Relaxed point defects in TiPbO3 (R-3)

Each is one defect in a periodic cell, named by the atoms that it adds and removes. Nearby atoms may have rearranged, and its site needn't be the most stable one. Unless it was free, the lattice is the bulk crystal's, which may come from another functional.

N in place of one O atom (NO35Pb12Ti12, charge +1), loosely relaxed in r2SCAN+rVV10:
60
Lattice="-2.583 -7.4565 6.5843 -7.749 1.4913 6.5843 -7.749 -1.4913 -6.5843" pbc="T T T"
O -9.45 -1.323 -4.24
Ti -7.75 -1.451 -3.247
O -6.047 -1.322 -2.294
O -8.736 -5.712 -2.075
O -8.359 -2.898 -2.066
O -11.323 -1.285 -1.997
Pb -4.924 -2.877 -1.155
Pb -10.292 -3.009 -0.896
Pb -10.468 -6.06 0.997
Pb -13.073 -1.589 0.975
Pb -7.618 -1.518 0.966
Pb -2.679 -1.43 1.179
O -9.705 -1.595 1.837
O -7.06 -6.016 2.046
O -11.947 0.118 1.982
O -9.384 -4.397 2.069
O -6.745 -3.201 2.131
O -9.385 -7.653 2.16
O -12.389 -5.987 2.211
O -11.992 -3.185 2.153
O -4.154 -4.198 2.25
O -1.638 -3.052 2.348
O -14.9 -1.483 2.272
O -4.657 -1.376 2.314
O -14.587 -4.263 2.351
O -7.222 -0.164 2.764
Ti -10.266 -0.034 2.922
Ti -7.692 -7.505 3.14
Ti -7.746 -4.538 3.132
Ti -10.298 -3.006 3.105
Ti -12.914 -4.447 3.339
Ti -5.197 -2.963 3.348
Ti -12.942 -7.402 3.378
Ti -2.561 -4.317 3.361
Ti -15.46 -2.904 3.45
Ti -5.162 0.01 3.628
N -8.304 -0.185 3.735
O -6.014 -7.742 4.158
O -8.702 -3.245 4.203
O -10.79 -1.452 4.181
O -8.281 -6.029 4.29
O -11.237 -4.28 4.292
O -6.157 -4.329 4.3
O -11.241 -7.536 4.385
O -13.795 -3.074 4.427
O -3.559 -3.105 4.432
O -13.529 -5.907 4.488
O -3.376 -5.932 4.505
O -5.797 -1.55 4.6
Pb -7.909 -1.577 5.45
Pb -5.437 -6.043 5.488
Pb -10.208 -5.886 5.483
Pb -15.464 -5.904 5.651
Pb -12.841 -4.302 7.55
Pb -7.681 -4.424 7.761
O -11.916 -5.987 8.716
O -9.613 -4.418 8.891
O -6.893 -6.144 9.004
Ti -10.415 -5.714 10.001
O -8.763 -6.06 11.065

N in place of one O atom (NO35Pb12Ti12, charge +3), loosely relaxed in r2SCAN+rVV10:
60
Lattice="-2.583 -7.4565 6.5843 -7.749 1.4913 6.5843 -7.749 -1.4913 -6.5843" pbc="T T T"
O -9.478 -1.309 -4.128
Ti -7.835 -1.479 -3.124
O -6.117 -1.294 -2.118
O -8.461 -2.968 -1.955
O -11.43 -1.251 -2.029
Pb -4.835 -2.868 -1.112
Pb -10.508 -3.022 -0.951
Pb -7.545 -1.852 0.63
Pb -10.416 -5.96 1.144
Pb -13.186 -1.701 1.106
Pb -2.526 -1.412 1.163
O -7.245 -6.037 2.101
O -4.106 -4.221 2.13
O -6.702 -3.297 2.063
O -12.063 0.082 2.066
O -9.392 -4.219 2.177
O -4.577 -1.414 2.187
O -9.497 -7.628 2.324
O -14.487 -4.156 2.348
O -1.584 -3.08 2.337
O -9.15 -1.302 2.3
O -7.163 -0.166 2.311
O -12.313 -5.927 2.354
O -11.916 -3.074 2.358
O -14.948 -1.45 2.41
Ti -10.489 0.152 2.949
N -8.274 -0.55 3.149
Ti -7.732 -4.517 3.21
Ti -5.147 -2.992 3.227
Ti -7.87 -7.437 3.299
Ti -2.559 -4.376 3.259
Ti -12.943 -4.405 3.427
Ti -10.298 -3.054 3.424
Ti -5.144 -0.016 3.422
Ti -12.952 -7.362 3.477
Ti -15.502 -2.938 3.563
O -6.051 -7.634 4.206
O -6.089 -4.37 4.232
O -10.704 -1.335 4.237
O -3.318 -6.033 4.253
O -8.363 -5.978 4.382
O -16.47 -4.37 4.432
O -8.635 -3.248 4.389
O -3.54 -3.191 4.373
O -5.753 -1.585 4.436
O -13.604 -5.865 4.543
O -11.24 -4.227 4.523
O -13.832 -3.052 4.535
O -11.344 -7.579 4.56
Pb -7.807 -1.409 5.296
Pb -15.645 -6.142 5.549
Pb -5.213 -5.954 5.467
Pb -10.26 -5.936 5.66
Pb -13.077 -4.24 7.492
Pb -7.519 -4.334 7.679
O -12.047 -5.981 8.595
O -9.587 -4.463 8.664
O -6.887 -6.065 8.97
Ti -10.408 -5.762 9.629
O -8.991 -6.294 10.876

N in place of one O atom (NO35Pb12Ti12, atomic moments summing to 0.7 μB), loosely relaxed in r2SCAN+rVV10:
60
Lattice="-2.583 -7.4565 6.5843 -7.749 1.4913 6.5843 -7.749 -1.4913 -6.5843" pbc="T T T"
O -9.37 -1.322 -4.383
Ti -7.742 -1.477 -3.318
O -8.386 -2.963 -2.201
O -11.277 -1.311 -2.225
O -6.121 -1.308 -2.22
Pb -10.321 -2.975 -1.06
Pb -5.19 -2.98 -1.051
Pb -10.314 -5.929 1.043
Pb -12.915 -1.488 1.04
Pb -7.743 -1.496 1.052
Pb -2.597 -1.477 1.053
O -9.369 -7.597 2.211
O -12.26 -5.956 2.169
O -7.088 -5.947 2.212
O -14.548 -4.3 2.213
O -9.373 -4.293 2.233
O -4.224 -4.303 2.236
O -11.938 -3.151 2.195
O -6.792 -3.133 2.236
O -1.633 -3.122 2.219
O -14.838 -1.484 2.189
O -9.629 -1.481 2.244
O -4.513 -1.492 2.197
O -11.987 0.194 2.184
O -6.825 0.134 2.256
Ti -10.35 0.005 3.243
Ti -12.909 -7.438 3.271
Ti -7.743 -7.444 3.296
Ti -12.914 -4.464 3.252
Ti -7.757 -4.467 3.299
Ti -2.58 -4.458 3.274
Ti -15.497 -2.966 3.3
Ti -10.338 -2.975 3.348
Ti -5.169 -2.965 3.313
Ti -5.151 0.012 3.296
O -11.281 -7.609 4.342
O -11.059 -1.487 4.345
O -6.09 -7.61 4.357
O -13.559 -5.954 4.357
O -8.393 -5.956 4.397
O -3.232 -5.972 4.379
O -16.456 -4.291 4.363
O -11.295 -4.309 4.373
O -6.134 -4.275 4.398
O -8.717 -3.151 4.401
O -13.865 -3.143 4.353
O -3.526 -3.143 4.373
O -5.783 -1.467 4.409
N -8.661 0.11 4.392
Pb -10.333 -5.978 5.528
Pb -15.471 -5.941 5.514
Pb -5.161 -5.938 5.531
Pb -7.696 -1.549 5.605
Pb -7.736 -4.463 7.622
Pb -12.915 -4.45 7.639
O -9.68 -4.43 8.738
O -6.771 -6.155 8.761
O -11.946 -6.132 8.769
Ti -10.307 -5.928 9.845
O -8.643 -6.058 10.888

N in place of one O atom (NO35Pb12Ti12, charge +2, atomic moments summing to 0.7 μB), loosely relaxed in r2SCAN+rVV10:
60
Lattice="-2.583 -7.4565 6.5843 -7.749 1.4913 6.5843 -7.749 -1.4913 -6.5843" pbc="T T T"
O -9.46 -1.309 -4.162
Ti -7.764 -1.448 -3.19
O -6.041 -1.314 -2.254
O -8.738 -5.736 -2.065
O -8.358 -2.893 -1.987
O -11.332 -1.263 -1.921
Pb -4.854 -2.867 -1.171
Pb -10.329 -3.04 -0.86
Pb -7.614 -1.593 0.853
Pb -10.495 -6.081 1.007
Pb -13.166 -1.644 0.985
Pb -2.636 -1.399 1.207
O -9.67 -1.561 1.822
O -12.005 0.101 1.943
O -7.083 -6.026 2.019
O -9.388 -4.374 2.027
O -6.73 -3.205 2.086
O -9.419 -7.65 2.199
O -4.144 -4.197 2.236
O -11.991 -3.161 2.166
O -12.389 -5.975 2.262
O -14.932 -1.468 2.329
O -4.604 -1.372 2.345
O -14.576 -4.224 2.373
O -1.633 -3.026 2.384
O -7.179 -0.194 2.699
Ti -10.391 -0.021 2.801
Ti -7.736 -4.531 3.07
Ti -10.296 -3.008 3.09
Ti -7.75 -7.472 3.18
Ti -5.187 -2.975 3.331
Ti -12.928 -7.373 3.447
Ti -12.922 -4.425 3.377
Ti -2.56 -4.3 3.365
Ti -15.468 -2.898 3.509
N -8.152 -0.254 3.641
Ti -5.11 -0.01 3.655
O -6.025 -7.724 4.102
O -10.723 -1.405 4.137
O -8.703 -3.276 4.187
O -8.294 -6.012 4.274
O -6.168 -4.335 4.262
O -11.227 -4.235 4.306
O -3.381 -5.952 4.438
O -3.574 -3.132 4.447
O -11.24 -7.514 4.451
O -13.537 -5.87 4.536
O -13.789 -3.051 4.461
O -5.794 -1.571 4.598
Pb -7.9 -1.692 5.441
Pb -5.434 -6.042 5.452
Pb -10.198 -5.83 5.507
Pb -15.51 -5.957 5.66
Pb -12.857 -4.282 7.519
Pb -7.607 -4.428 7.792
O -11.916 -6.031 8.677
O -9.605 -4.403 8.844
O -6.886 -6.125 9.064
Ti -10.408 -5.686 9.905
O -8.839 -6.115 11.032

N in place of one O atom (NO83Pb28Ti28, charge -1), relaxed in r2SCAN+rVV10:
140
Lattice="10.332 8.9478 0 -2.583 13.4217 0 2.583 7.4565 13.1687" pbc="T T T"
Pb -0.015 2.985 1.048
Pb 2.574 7.457 1.041
Pb 7.743 7.454 1.035
Pb -0.001 11.932 1.047
Pb 5.158 11.939 1.034
Pb 2.573 16.401 1.028
Pb 7.743 16.402 1.036
O 0.943 4.644 2.213
O 3.534 5.797 2.205
O 0.659 7.452 2.213
O 5.823 7.452 2.201
O 3.531 9.118 2.208
O 8.699 9.114 2.207
O 0.955 10.272 2.212
O 6.122 10.269 2.207
O 3.241 11.932 2.21
O 8.405 11.927 2.214
O 0.949 13.596 2.213
O 6.109 13.58 2.232
O -1.633 14.747 2.212
O 3.54 14.749 2.215
O 8.696 14.746 2.216
O 0.646 16.402 2.209
O 5.828 16.397 2.213
O 3.533 18.063 2.205
O 8.701 18.063 2.212
O 6.122 19.218 2.207
O 8.412 20.873 2.21
Ti 2.572 4.473 3.268
Ti -0.01 5.964 3.314
Ti 5.158 5.964 3.302
Ti -0.004 8.946 3.274
Ti 5.161 8.947 3.264
Ti 2.58 10.443 3.31
Ti 7.741 10.434 3.307
Ti 2.578 13.426 3.272
Ti 7.739 13.419 3.278
Ti -0.009 14.917 3.312
Ti 5.16 14.914 3.318
Ti 5.16 17.895 3.266
Ti 7.745 19.382 3.309
Ti 7.742 22.366 3.268
O 1.62 5.798 4.37
O 4.491 7.458 4.362
O 1.622 9.113 4.37
O 6.783 9.107 4.366
O 4.209 10.273 4.365
O 9.37 10.266 4.368
O 1.91 11.934 4.371
O 7.077 11.926 4.377
O -0.969 13.588 4.37
O 4.196 13.59 4.379
O 9.366 13.584 4.375
O 1.62 14.749 4.369
O 6.787 14.743 4.379
O -0.678 16.409 4.376
O 4.493 16.411 4.372
O 9.657 16.407 4.373
O 1.616 18.061 4.363
O 6.783 18.059 4.368
O 4.204 19.221 4.363
O 9.373 19.219 4.37
O 7.074 20.878 4.367
Pb 2.583 7.455 5.542
Pb -0.008 11.935 5.538
Pb 5.162 11.931 5.545
Pb 10.322 11.923 5.547
Pb 2.576 16.41 5.539
Pb 7.743 16.403 5.543
Pb 5.162 20.874 5.539
Pb 2.57 13.436 7.643
Pb 5.169 17.891 7.648
Pb 10.314 17.91 7.648
Pb 5.186 8.974 7.663
Pb 7.768 13.392 7.665
Pb -0.025 17.886 7.658
Pb 7.724 22.396 7.681
O 3.252 8.958 8.798
O 0.938 10.615 8.806
O 6.104 10.619 8.813
O 3.524 11.78 8.798
O 0.66 13.419 8.799
O 5.843 13.418 8.806
O 10.997 13.445 8.797
O 3.551 15.087 8.793
O 8.698 15.085 8.799
O 0.979 16.224 8.785
O 6.125 16.242 8.812
O 11.292 16.265 8.794
O 3.247 17.89 8.793
O 8.399 17.901 8.803
O 0.943 19.556 8.799
O 6.109 19.553 8.805
O 3.537 20.698 8.792
O 8.689 20.729 8.822
O 5.823 22.363 8.842
O 8.704 24.036 8.834
O 8.703 11.771 8.859
Ti 10.345 14.894 9.833
Ti 2.578 7.468 9.893
Ti 2.574 10.453 9.855
Ti 5.181 11.903 9.879
Ti 5.17 14.901 9.871
Ti 2.587 16.396 9.898
Ti 7.755 16.402 9.91
Ti 2.578 19.385 9.851
Ti 7.729 19.394 9.876
Ti 5.15 20.886 9.911
Ti 10.317 20.896 9.914
Ti 10.326 23.876 9.865
Ti 5.231 23.865 9.99
Ti 7.712 25.307 10.011
O 9.38 16.255 10.948
O 1.92 8.961 10.964
O 4.182 10.618 10.964
O 1.615 11.761 10.967
O 6.752 11.766 11.005
O 4.488 13.43 10.952
O 9.68 13.471 10.992
O 1.643 15.072 10.955
O 6.796 15.071 10.968
O 11.955 15.103 10.958
O 4.216 16.237 10.961
O 1.916 17.893 10.953
O 7.08 17.896 10.974
O 4.188 19.534 10.96
O 9.36 19.558 10.968
O 1.621 20.705 10.957
O 6.763 20.685 10.981
O 4.437 22.338 10.978
O 9.686 22.387 10.974
O 9.439 25.223 10.96
N 6.783 24.042 11.084
Pb 2.591 13.417 12.116
Pb 7.763 13.408 12.136
Pb 5.161 17.898 12.12
Pb 10.329 17.895 12.114
Pb 2.541 22.375 12.121
Pb 10.343 26.877 12.117
Pb 7.752 22.362 12.157
